Relaxed structures from a DFT study of interstitial H in a stack of amorphous Al2O3 between Mo(110) electrodes with 6.2 more O per nm²

They can include metastable forms and reference structures, such as a clean host or a free molecule. Learned potentials proposed many of the starting structures, and made any amorphous part.

A periodic cell (Al66HMo80O113), relaxed in r2SCAN:
260
Lattice="10.3305 0 0 -0.961 10.8722 0 -0.2995 -0.2662 28.168" pbc="T T T"
Mo 1.618 2.465 0.019
Mo 9.376 2.98 0.03
Mo 6.511 3.838 0.046
Mo 4.077 4.52 0.037
Mo 8.796 5.834 0.035
Mo 0.97 7.82 -0.002
Mo 6.879 1.133 0.13
Mo 4.254 1.696 0.128
Mo 1.062 5.289 0.104
Mo 3.421 9.955 0.075
Mo 0.831 10.634 0.114
Mo 3.568 7.253 0.198
Mo -0.453 9.582 2.14
Mo 7.265 10.193 2.144
Mo 2.939 0.737 2.233
Mo 7.944 2.036 2.232
Mo 2.674 3.463 2.195
Mo 7.688 4.802 2.199
Mo 2.419 6.169 2.236
Mo -0.228 6.9 2.231
Mo 7.452 7.539 2.181
Mo 4.835 8.189 2.208
Mo 0.29 1.416 2.262
Mo 5.316 2.738 2.278
Mo 0.002 4.101 2.26
Mo 5.067 5.467 2.269
Mo 2.152 8.899 2.285
Mo 4.619 10.844 2.267
Mo 9.403 0.391 4.431
Mo 6.283 6.511 4.421
Mo 0.986 7.892 4.434
Mo 8.663 8.573 4.442
Mo 6.799 1.065 4.481
Mo 4.138 1.74 4.484
Mo 1.488 2.431 4.46
Mo 9.162 3.137 4.464
Mo 6.539 3.765 4.475
Mo 3.883 4.465 4.457
Mo 1.22 5.183 4.464
Mo 8.91 5.844 4.474
Mo 3.632 7.199 4.461
Mo 6.04 9.235 4.47
Mo 3.418 9.904 4.475
Mo 0.749 10.586 4.471
Mo 5.051 5.452 6.628
Mo 7.474 7.583 6.631
Mo 2.962 0.703 6.734
Mo 0.285 1.444 6.671
Mo 7.981 2.053 6.722
Mo 5.368 2.708 6.706
Mo 2.683 3.436 6.653
Mo 0.015 4.139 6.707
Mo 7.696 4.818 6.687
Mo 2.42 6.155 6.659
Mo -0.252 6.886 6.723
Mo 4.845 8.158 6.71
Mo 2.195 8.86 6.717
Mo -0.459 9.617 6.658
Mo 7.229 10.264 6.746
Mo 5.615 -0.036 6.801
Mo 1.328 5.159 8.849
Mo 8.797 5.995 8.765
Mo 6.12 6.24 8.775
Mo 0.954 8.019 8.819
Mo 9.668 0.548 8.875
Mo 4.191 1.657 8.879
Mo 1.57 2.406 8.904
Mo 9.203 3.349 8.91
Mo 6.641 3.607 8.936
Mo 3.918 4.286 8.858
Mo 6.027 8.828 8.945
Mo 8.698 8.83 8.917
Mo 0.932 10.562 8.911
Mo 3.505 9.738 8.989
Mo 3.55 7.126 9.057
Mo 6.873 1.118 9.15
O 7.478 7.387 10.044
O -0.324 5.028 10.134
O 7.194 10.283 10.139
O 2.294 3.92 10.244
O 4.582 5.727 10.246
O 1.712 6.702 10.231
O 5.037 0.371 10.269
O -0.057 2.194 10.284
O 2.635 1.381 10.422
O 4.538 8.5 10.542
O 6.519 4.179 10.981
Al 0.211 6.52 11.345
O 7.308 1.43 11.49
Al 3.765 0.315 11.615
Al 2.813 2.962 11.643
Al 5.256 5.128 11.797
Al 7.574 7.224 11.804
Al 8.194 -0.054 11.882
Al -0.05 2.153 12.051
Al 7.319 3.056 12.058
O 0.432 8.168 12.119
O 8.902 6.189 12.159
O 9.907 0.426 12.251
O 4.125 1.943 12.264
O 5.913 6.749 12.314
O 8.002 8.885 12.316
Al 4.622 8.119 12.39
Al -0.367 9.777 12.446
O 1.335 10.415 12.364
O 9.015 3.329 12.549
O 3.705 4.47 12.582
O 3.73 9.876 12.647
O 0.879 5.48 12.661
O 3.09 7.252 12.708
Al 2.017 8.762 12.8
O 1.474 2.678 12.855
Al 9.578 4.895 13.312
Al 2.51 5.667 13.28
O 6.134 3.761 13.354
O 6.606 10.523 13.603
Al 4.73 2.641 13.724
Al 7.785 9.281 14.059
Al 4.811 10.419 14.09
O 5.098 8.545 14.162
O -0.802 9.596 14.27
O 5.654 1.323 14.389
O 8.209 5.312 14.453
O 1.761 8.603 14.527
Al 1.786 3.175 14.677
O 0.121 4.064 14.735
O 3.408 2.429 14.92
Al 6.808 4.318 14.915
O 2.295 5.041 14.958
O 7.448 7.929 15.095
O -0.153 6.937 15.439
O 8.041 2.985 15.481
Al 0.194 8.708 15.45
Al 8.445 6.569 15.612
Al 5.648 7.674 15.64
O 3.723 10.415 15.6
O 5.956 5.834 15.674
Al 2.858 8.958 15.853
Al 4.665 1.369 15.969
Al 9.68 3.235 16.125
O 5.598 3.401 16.095
Al 0.878 5.576 16.06
O 0.953 2.282 16.185
O 3.939 7.67 16.356
O 1.395 9.26 16.79
Al 7.05 2.615 16.887
O 9.221 9.144 16.998
O 6.189 1.097 17.111
O -0.396 4.686 17.124
O 6.363 9.119 17.053
Al 5.63 4.944 17.251
O 8.145 6.622 17.341
H 9.05 1.067 17.366
O 1.757 6.365 17.421
O 3.497 1.336 17.476
Al 1.77 1.709 17.634
O 8.843 1.975 17.632
Al 7.813 8.326 17.688
O 7.191 4.153 17.82
Al 3.603 6.672 17.785
O 3.913 4.793 17.928
Al 0.245 9.552 18.016
Al 5.68 10.469 17.954
O 5.471 6.615 18.121
Al 8.714 5.21 18.509
O 1.128 0.331 18.568
O 4.177 9.909 18.634
Al 4.148 0.482 18.89
O 1.71 2.959 18.918
Al 1.134 6.79 19.048
O 7.557 0.364 19.327
Al 2.995 4.147 19.256
O 2.969 7.569 19.264
O 0.325 8.49 19.388
Al 8.464 1.981 19.471
O -0.505 6.306 19.518
O 7.6 8.181 19.489
O 9.279 3.698 19.639
Al 6.286 6.859 19.652
O 7.456 5.62 19.9
O 2.121 10.327 19.879
O 5.087 1.339 20.03
O 2.057 5.464 20.011
Al 0.48 3.037 20.197
Al 3.35 9.084 20.187
O -0.316 1.393 20.342
O 7.119 2.775 20.334
Al 1.457 -0.08 20.449
Al 9.202 7.858 20.387
O 3.784 3.51 20.684
Al 6.46 0.376 20.837
O 4.925 6.632 20.754
Al 7.646 4.327 21.014
Al 3.151 6.537 20.959
Al 5.4 2.783 21.127
O 4.734 9.637 21.184
O -0.83 9.79 21.255
O 2.584 8.084 21.667
O 2.001 0.849 21.796
O 1.09 3.554 21.799
Al 9.507 0.449 21.86
O 6.058 4.395 21.921
O 6.926 10.539 21.923
O 6.06 1.509 22.244
O 9.057 7.514 22.175
Al 2.87 3.805 22.26
O 8.855 4.696 22.271
O 8.919 2.092 22.427
O 3.426 5.497 22.41
Al 5.276 5.934 22.461
Al 5.866 9.188 22.487
O 6.251 7.484 22.678
Al -0.373 3.454 22.836
Al -1.002 9.125 23.144
Al 2.996 0.874 23.202
O 3.691 2.555 23.19
Al 7.405 1.923 23.259
Al 8.91 6.125 23.291
Al 2.194 8.515 23.339
O -0.09 0.097 23.465
O 2.814 10.154 23.648
O 0.497 8.53 23.862
O 5.331 9.223 24.182
O 7.148 3.305 24.309
O 0.023 5.749 24.26
O 5.13 5.922 24.341
O 7.902 8.981 24.318
O 0.134 2.986 24.409
O 7.59 6.129 24.431
O 7.412 0.841 24.624
O 2.506 7.284 24.589
Al 6.578 7.674 24.575
O 2.211 1.306 24.743
Al 0.481 1.227 24.758
O 2.555 4.3 24.797
Al 4.095 10.248 24.964
Al 6.439 4.789 25.055
Al 3.47 5.847 25.075
Al 3.549 2.657 25.157
Al 0.685 7.231 25.208
O 4.85 1.121 25.259
Al 7.507 10.474 25.285
Al 0.821 4.426 25.351
Al 6.297 2.144 25.486
O 5.115 3.562 25.631
O 9.909 0.382 25.994
O 1.211 5.938 26.417
O 6.568 7.752 26.45
O -0.385 8.047 26.439
O 4.097 9.424 26.503
O 6.988 4.997 26.808
O 4.041 5.874 26.777
O 2.975 2.66 26.947
O 0.331 3.489 26.851
O 6.733 10.422 26.927
O 7.272 2.327 26.952
Mo 8.357 7.932 27.882
Mo 5.857 6.371 27.979
Mo 5.652 8.94 27.991
Mo 9.359 0.277 28.095

A periodic cell (Al66HMo80O113), relaxed in r2SCAN:
260
Lattice="10.3305 0 0 -0.961 10.8722 0 -0.2995 -0.2662 28.168" pbc="T T T"
Mo 1.628 2.434 0.02
Mo 9.388 2.954 0.029
Mo 6.519 3.808 0.035
Mo 4.09 4.498 0.028
Mo 8.804 5.807 0.039
Mo 0.98 7.792 0.002
Mo 6.893 1.108 0.127
Mo 4.269 1.665 0.129
Mo 1.073 5.261 0.108
Mo 3.435 9.927 0.072
Mo 0.839 10.604 0.113
Mo 3.582 7.228 0.196
Mo -0.439 9.554 2.139
Mo 7.281 10.163 2.142
Mo 2.953 0.707 2.231
Mo 7.958 2.008 2.228
Mo 2.689 3.432 2.192
Mo 7.705 4.774 2.198
Mo 2.439 6.135 2.232
Mo -0.208 6.872 2.235
Mo 7.467 7.511 2.181
Mo 4.852 8.16 2.206
Mo 0.304 1.387 2.261
Mo 5.332 2.712 2.273
Mo 0.018 4.07 2.259
Mo 5.082 5.438 2.264
Mo 2.17 8.869 2.283
Mo 4.635 10.815 2.265
Mo 9.421 0.363 4.43
Mo 6.306 6.481 4.421
Mo 1.011 7.855 4.425
Mo 8.685 8.542 4.438
Mo 6.822 1.033 4.479
Mo 4.154 1.712 4.477
Mo 1.503 2.403 4.462
Mo 9.182 3.104 4.466
Mo 6.556 3.735 4.473
Mo 3.903 4.442 4.454
Mo 1.245 5.147 4.462
Mo 8.93 5.808 4.469
Mo 3.655 7.171 4.464
Mo 6.06 9.207 4.47
Mo 3.438 9.875 4.472
Mo 0.771 10.555 4.462
Mo 5.074 5.423 6.633
Mo 7.495 7.536 6.622
Mo -0.426 9.566 6.626
Mo 2.981 0.679 6.725
Mo 0.3 1.393 6.68
Mo 8.002 2.024 6.73
Mo 5.388 2.697 6.683
Mo 2.699 3.403 6.658
Mo 0.038 4.101 6.713
Mo 7.721 4.781 6.68
Mo 2.449 6.124 6.663
Mo -0.216 6.837 6.71
Mo 4.881 8.132 6.711
Mo 2.235 8.841 6.718
Mo 5.644 -0.048 6.796
Mo 7.27 10.222 6.754
Mo 4.194 1.646 8.849
Mo 8.844 5.941 8.762
Mo 6.173 6.222 8.781
Mo 1.004 7.96 8.809
Mo 9.668 0.429 8.897
Mo 1.567 2.362 8.901
Mo 9.222 3.297 8.909
Mo 6.661 3.603 8.937
Mo 3.97 4.272 8.851
Mo 1.351 5.119 8.852
Mo 8.843 8.698 8.896
Mo 6.098 8.861 8.944
Mo 0.9 10.54 8.918
Mo 3.559 9.707 8.974
Mo 6.851 1.061 9.092
Mo 3.599 7.117 9.053
O 7.484 7.439 10.036
O -0.289 4.99 10.147
O 2.632 1.179 10.25
O 2.323 3.864 10.249
O 1.751 6.666 10.236
O 7.016 10.435 10.199
O 5.033 0.383 10.254
O -0.052 2.165 10.304
O 4.596 5.729 10.256
O 4.591 8.519 10.529
O 6.554 4.275 10.979
Al 0.23 6.527 11.336
Al 3.728 0.388 11.571
O 7.231 1.562 11.609
Al 2.763 3.216 11.797
Al 5.282 5.195 11.822
Al 7.607 7.261 11.792
Al 8.116 0.098 11.912
Al -0.076 2.202 12.072
Al 7.332 3.183 12.098
O 8.923 6.213 12.149
O 0.452 8.184 12.137
O 4.022 2.05 12.2
O 9.856 0.481 12.292
O 5.944 6.816 12.323
O 8.067 8.91 12.298
O 1.305 10.46 12.333
Al 4.65 8.171 12.372
Al -0.406 9.801 12.353
O 9.03 3.409 12.581
O 3.689 4.588 12.621
O 3.118 7.3 12.626
O 3.711 9.941 12.608
O 0.893 5.527 12.697
Al 2.061 8.826 12.691
O 1.427 2.757 12.902
Al 2.507 5.791 13.338
O 6.085 3.86 13.352
Al 9.579 4.958 13.371
O 6.564 10.523 13.589
Al 4.714 2.677 13.683
Al 7.79 9.326 14.016
Al 4.758 10.463 14.084
O 5.03 8.594 14.174
O -0.793 9.628 14.26
O 5.618 1.366 14.35
O 1.905 8.582 14.433
O 8.168 5.41 14.451
Al 1.756 3.256 14.728
O 0.092 4.152 14.833
O 3.401 2.519 14.896
Al 6.79 4.373 14.937
O 2.281 5.123 14.989
O 7.426 8.034 15.108
Al 0.326 8.628 15.139
O 8.007 3.074 15.434
O -0.193 6.976 15.418
Al 8.378 6.651 15.635
O 3.656 10.497 15.602
O 5.956 5.925 15.705
Al 5.607 7.764 15.66
Al 2.832 9.021 15.869
Al 4.67 1.49 15.976
O 5.586 3.448 16.115
Al 0.814 5.577 16.083
O 0.96 2.348 16.188
Al 9.611 3.209 16.249
O 3.889 7.727 16.388
O 1.184 9.255 16.625
Al 7.118 2.658 16.911
O 6.228 9.132 17.044
O 6.155 1.167 17.088
O -0.436 4.742 17.179
H 8.513 10.44 17.215
Al 5.611 4.995 17.257
O 1.716 6.392 17.426
O 8.206 6.784 17.381
O 8.856 9.547 17.368
O 3.485 1.412 17.48
Al 1.76 1.782 17.627
O 8.775 2.093 17.58
O 7.182 4.28 17.782
Al 3.571 6.712 17.807
O 3.9 4.851 17.949
Al 7.575 8.343 17.851
Al 5.59 10.537 17.917
Al 0.218 9.61 17.994
O 5.471 6.678 18.159
O 1.183 0.382 18.539
Al 8.69 5.246 18.537
O 4.085 9.941 18.585
Al 4.074 0.509 18.895
O 1.681 3.006 18.924
Al 1.084 6.785 19.053
O 7.53 0.317 19.289
Al 8.471 1.946 19.329
Al 2.981 4.175 19.267
O 2.929 7.584 19.281
O 0.251 8.468 19.27
O -0.537 6.309 19.602
O 7.496 8.167 19.619
O 9.247 3.721 19.711
Al 6.234 6.814 19.738
O 7.428 5.6 19.921
O 2.057 10.323 19.885
O 5.055 1.319 20.028
O 2.025 5.473 20.025
Al 0.452 3.053 20.205
Al 3.303 9.097 20.186
O -0.293 1.369 20.319
O 7.114 2.722 20.264
Al 1.41 0.009 20.446
Al 9.177 7.887 20.414
O 3.775 3.501 20.676
Al 6.458 0.369 20.807
O 4.861 6.578 20.785
Al 7.696 4.258 20.97
Al 3.098 6.529 21.002
Al 5.412 2.773 21.087
O 4.718 9.62 21.148
O -0.827 9.78 21.221
O 2.548 8.087 21.683
Al 9.474 0.437 21.84
O 2.005 0.878 21.807
O 1.079 3.542 21.808
O 6.073 4.352 21.892
O 6.91 10.511 21.901
O 6.055 1.498 22.22
O 9.052 7.523 22.201
Al 2.861 3.77 22.252
O 8.841 4.681 22.286
O 8.9 2.082 22.408
O 3.391 5.464 22.436
Al 5.264 5.875 22.465
Al 5.845 9.158 22.455
O 6.233 7.451 22.662
Al -0.387 3.44 22.838
Al 3.001 0.871 23.212
Al 7.384 1.917 23.248
O 3.691 2.551 23.212
Al -1.008 9.118 23.161
Al 8.899 6.113 23.292
O -0.102 0.089 23.442
Al 2.182 8.514 23.358
O 2.815 10.147 23.65
O 0.49 8.535 23.888
O 5.322 9.199 24.158
O 7.13 3.289 24.31
O 0.014 5.741 24.269
O 5.12 5.876 24.334
O 7.895 8.972 24.324
O 0.119 2.972 24.41
O 7.579 6.118 24.433
O 7.399 0.823 24.61
O 2.498 7.269 24.595
Al 6.575 7.665 24.564
Al 0.474 1.214 24.746
O 2.203 1.289 24.75
O 2.548 4.278 24.832
Al 4.103 10.235 24.957
Al 6.438 4.773 25.065
Al 3.461 5.827 25.071
Al 3.545 2.643 25.17
Al 0.677 7.218 25.217
O 4.848 1.107 25.257
Al 7.498 10.465 25.281
Al 0.811 4.411 25.357
Al 6.297 2.123 25.491
O 5.12 3.542 25.674
O 9.903 0.37 25.98
O 1.2 5.926 26.428
O 6.567 7.729 26.444
O -0.385 8.036 26.452
O 4.109 9.408 26.494
O 7.006 4.975 26.809
O 4.046 5.857 26.77
O 7.291 2.3 26.946
O 0.34 3.462 26.854
O 6.735 10.402 26.922
O 2.982 2.627 26.957
Mo 8.367 7.911 27.888
Mo 5.865 6.349 27.973
Mo 5.661 8.916 27.986
Mo 9.37 0.25 28.09

A periodic cell (Al66HMo80O113), relaxed in r2SCAN:
260
Lattice="10.3305 0 0 -0.961 10.8722 0 -0.2995 -0.2662 28.168" pbc="T T T"
Mo 1.622 2.44 0.018
Mo 9.385 2.968 0.029
Mo 6.511 3.814 0.008
Mo 8.81 5.813 0.042
Mo 0.985 7.796 0.002
Mo 6.903 1.109 0.117
Mo 4.266 1.664 0.109
Mo 1.065 5.262 0.11
Mo 3.437 9.92 0.062
Mo 0.836 10.599 0.098
Mo 3.592 7.238 0.187
Mo -0.441 9.56 2.134
Mo 7.28 10.166 2.138
Mo 2.955 0.706 2.221
Mo 7.955 2.012 2.221
Mo 2.692 3.429 2.18
Mo 7.703 4.783 2.196
Mo 5.079 5.434 2.246
Mo 2.441 6.133 2.225
Mo -0.212 6.875 2.235
Mo 7.463 7.515 2.178
Mo 4.849 8.162 2.203
Mo 0.304 1.39 2.256
Mo 5.331 2.717 2.256
Mo 0.014 4.074 2.262
Mo 2.165 8.869 2.281
Mo 4.634 10.817 2.257
Mo 9.416 0.367 4.423
Mo 3.903 4.436 4.447
Mo 6.301 6.482 4.42
Mo 1.007 7.854 4.424
Mo 8.682 8.545 4.442
Mo 6.817 1.038 4.472
Mo 4.157 1.71 4.467
Mo 1.503 2.404 4.455
Mo 9.177 3.109 4.463
Mo 6.552 3.735 4.466
Mo 1.242 5.15 4.461
Mo 8.925 5.81 4.475
Mo 3.652 7.166 4.46
Mo 6.06 9.206 4.465
Mo 3.436 9.872 4.471
Mo 0.767 10.554 4.46
Mo 5.071 5.416 6.633
Mo 7.493 7.55 6.632
Mo -0.446 9.567 6.625
Mo 2.971 0.67 6.721
Mo 0.299 1.405 6.664
Mo 7.994 2.026 6.725
Mo 5.385 2.679 6.691
Mo 2.699 3.399 6.653
Mo 0.034 4.102 6.711
Mo 7.712 4.792 6.69
Mo 2.442 6.116 6.663
Mo -0.227 6.847 6.723
Mo 4.866 8.12 6.712
Mo 2.216 8.826 6.722
Mo 7.245 10.233 6.742
Mo 4.667 10.802 6.793
Mo 8.818 5.963 8.773
Mo 6.146 6.212 8.803
Mo 0.977 7.976 8.807
Mo 9.69 0.508 8.87
Mo 4.223 1.626 8.871
Mo 1.584 2.373 8.906
Mo 9.223 3.313 8.911
Mo 6.633 3.586 8.944
Mo 3.945 4.273 8.864
Mo 1.347 5.113 8.858
Mo 6.033 8.795 8.943
Mo 8.735 8.77 8.92
Mo 0.898 10.541 8.878
Mo 3.55 9.709 8.976
Mo 3.579 7.095 9.077
Mo 6.875 1.124 9.199
O 7.485 7.376 10.033
O 7.151 10.327 10.047
O -0.304 4.989 10.12
O 2.636 1.118 10.197
O 1.722 6.658 10.22
O 5.008 0.349 10.281
O -0.036 2.172 10.286
O 2.33 3.853 10.262
O 4.61 5.7 10.27
O 4.53 8.495 10.518
O 6.519 4.173 10.959
O 7.346 1.424 11.421
Al 0.243 6.523 11.396
Al 3.678 0.378 11.628
Al 2.738 3.282 11.86
Al 5.322 5.171 11.87
Al 7.638 7.345 11.851
Al 7.274 10.73 11.856
Al -0.085 2.176 12.079
Al 7.308 3.041 12.062
O 8.926 6.22 12.133
O 0.464 8.182 12.07
O 8.172 9.009 12.052
O 3.993 2.074 12.168
O 9.882 0.481 12.296
O 5.948 6.833 12.302
O 1.255 10.449 12.335
Al 4.612 8.156 12.43
O 8.989 3.369 12.533
Al -0.474 9.738 12.487
O 3.688 4.622 12.649
O 3.653 9.914 12.608
O 0.894 5.477 12.695
O 3.066 7.301 12.675
Al 1.997 8.825 12.795
O 1.408 2.748 12.898
O 6.078 3.818 13.304
Al 9.55 4.912 13.37
Al 2.481 5.794 13.407
O 6.491 10.37 13.424
Al 4.694 2.657 13.691
Al 4.754 10.429 14.054
O 4.926 8.556 14.209
O 5.63 1.34 14.285
O -0.797 9.588 14.281
O 8.129 5.392 14.391
O 1.751 8.591 14.515
Al 7.76 9.774 14.621
Al 1.725 3.215 14.768
O 0.056 4.081 14.805
O 3.373 2.471 14.866
Al 6.773 4.346 14.919
O 2.241 5.083 15.024
O 7.388 8.05 15.032
O 7.982 3.073 15.431
O -0.203 6.932 15.405
Al 8.36 6.669 15.538
Al 0.189 8.69 15.452
O 5.894 5.86 15.65
O 3.671 10.486 15.561
H 8.561 0.049 15.707
Al 5.615 7.722 15.66
Al 2.855 8.996 15.835
Al 4.671 1.452 15.964
O 5.55 3.38 16.062
Al 0.777 5.571 16.108
O 0.958 2.315 16.219
Al 9.596 3.157 16.252
O 3.892 7.692 16.376
O 1.381 9.276 16.779
Al 7.101 2.62 16.905
O 9.223 9.064 17.009
O 6.142 1.123 17.097
O 6.287 9.022 17.075
O -0.432 4.69 17.172
Al 5.558 4.941 17.222
O 8.084 6.63 17.284
O 1.694 6.399 17.438
O 3.468 1.368 17.462
O 8.755 2.14 17.596
Al 1.733 1.696 17.661
Al 7.782 8.316 17.697
O 7.095 4.212 17.809
Al 3.549 6.674 17.774
O 3.832 4.789 17.886
Al 5.708 10.486 17.883
Al 0.221 9.555 18.005
O 5.4 6.584 18.136
Al 8.665 5.235 18.469
O 1.144 0.31 18.614
O 4.196 9.913 18.59
Al 4.176 0.494 18.832
O 1.673 2.961 18.935
Al 1.118 6.818 19.071
Al 2.956 4.149 19.239
O 7.561 0.312 19.291
Al 8.474 1.93 19.318
O 2.949 7.569 19.278
O -0.541 6.382 19.475
O 7.569 8.181 19.495
O 0.329 8.575 19.457
Al 6.259 6.839 19.63
O 9.256 3.789 19.72
O 7.454 5.636 19.904
O 2.187 10.35 19.887
O 5.11 1.354 19.974
O 2.038 5.469 20.035
Al 3.394 9.096 20.134
Al 0.432 3.039 20.188
O 9.959 1.42 20.33
O 7.168 2.713 20.308
Al 9.168 7.873 20.386
Al 0.54 10.677 20.447
O 3.8 3.507 20.651
Al 6.476 0.388 20.784
O 4.919 6.633 20.768
Al 7.752 4.283 20.933
Al 5.455 2.795 21.035
Al 3.146 6.542 20.971
O 4.751 9.637 21.159
O -0.865 9.793 21.293
O 2.597 8.089 21.685
Al 9.496 0.472 21.837
O 1.974 0.757 21.826
O 1.101 3.516 21.797
O 6.109 4.374 21.866
O 6.913 10.561 21.936
O 6.017 1.515 22.217
Al 2.887 3.781 22.198
O 9.068 7.514 22.188
O 8.869 4.694 22.297
O 3.432 5.471 22.423
Al 5.311 5.898 22.424
O 8.913 2.095 22.47
Al 5.865 9.185 22.459
O 6.26 7.478 22.69
Al -0.362 3.444 22.827
Al -0.999 9.137 23.127
Al 2.986 0.865 23.207
Al 7.363 1.923 23.224
O 3.645 2.567 23.231
Al 8.916 6.125 23.292
Al 2.204 8.529 23.34
O -0.147 0.108 23.496
O 2.835 10.162 23.671
O 0.506 8.561 23.877
O 5.353 9.22 24.177
O 7.082 3.296 24.305
O 0.027 5.781 24.299
O 5.144 5.87 24.323
O 7.928 8.971 24.339
O 0.147 3.014 24.417
O 7.605 6.129 24.452
O 7.377 0.842 24.616
O 2.507 7.292 24.606
Al 6.604 7.685 24.555
Al 0.474 1.247 24.744
O 2.202 1.286 24.766
O 2.561 4.313 24.891
Al 4.13 10.264 24.949
Al 3.49 5.851 25.033
Al 6.452 4.794 25.059
Al 3.527 2.654 25.165
Al 0.688 7.263 25.21
Al 7.532 10.499 25.232
O 4.839 1.13 25.303
Al 0.818 4.448 25.358
Al 6.299 2.137 25.488
O 5.121 3.561 25.764
O 9.901 0.427 26.006
O 1.183 5.977 26.474
O 6.581 7.737 26.456
O -0.369 8.089 26.469
O 4.13 9.447 26.504
O 7.027 4.991 26.817
O 4.056 5.893 26.757
O 7.303 2.308 26.946
O 0.339 3.484 26.86
O 6.762 10.407 26.907
O 2.961 2.63 26.964
Mo 8.38 7.932 27.889
Mo 5.877 6.368 27.969
Mo 5.676 8.935 27.977
Mo 9.37 0.263 28.077
Mo 3.812 4.246 28.141
